Relaxed structures: P4/mmm MnAl(001) on Fm-3m VN(100)

1 cell of MnAl(001) on 1 of VN(100), with [010] along [011]; the film is strained by +3.9% and +3.9% in the plane and −4.3% along its normal. The learned potential PET-MAD placed the film on the substrate, for up to three pairs of terminations. DFT then relaxed up to 6 Å on each side of the interface, with the rest of the substrate held and the rest of the film rigid, and the same atoms of each slab alone.

The interface (4 Al, 4 Mn, 6 N and 6 V atoms), relaxed in r2SCAN+rVV10:
20
Lattice="2.8987 0 0 0 2.8987 0 0 0 38.4" pbc="T T F"
N 0.005 0.003 7.279
V 1.45 1.45 7.527
V 0.002 2.895 9.329
N 1.453 1.447 9.44
N 0 0 11.475
V 1.449 1.449 11.475
N 1.448 1.444 13.576
V 2.897 2.896 13.57
V 1.451 1.43 15.671
N 0.001 2.882 15.713
N 1.45 1.431 17.777
V 0.001 2.88 17.798
Mn 1.449 1.425 19.685
Al 0 2.874 21.233
Mn 1.449 1.424 22.87
Al 0 2.872 24.531
Mn 1.449 1.423 26.216
Al 0 2.872 27.901
Mn 1.449 1.423 29.586
Al 0 2.872 31.271

The strained slab of P4/mmm MnAl(001) alone (4 Al and 4 Mn atoms), relaxed in r2SCAN+rVV10:
8
Lattice="2.8987 0 0 0 2.8987 0 0 0 25.6" pbc="T T F"
Mn 1.449 1.347 6.913
Al 2.898 2.797 8.609
Mn 1.449 1.347 10.284
Al 2.898 2.796 11.957
Mn 1.449 1.347 13.643
Al 2.898 2.796 15.327
Mn 1.449 1.347 17.012
Al 2.898 2.796 18.697
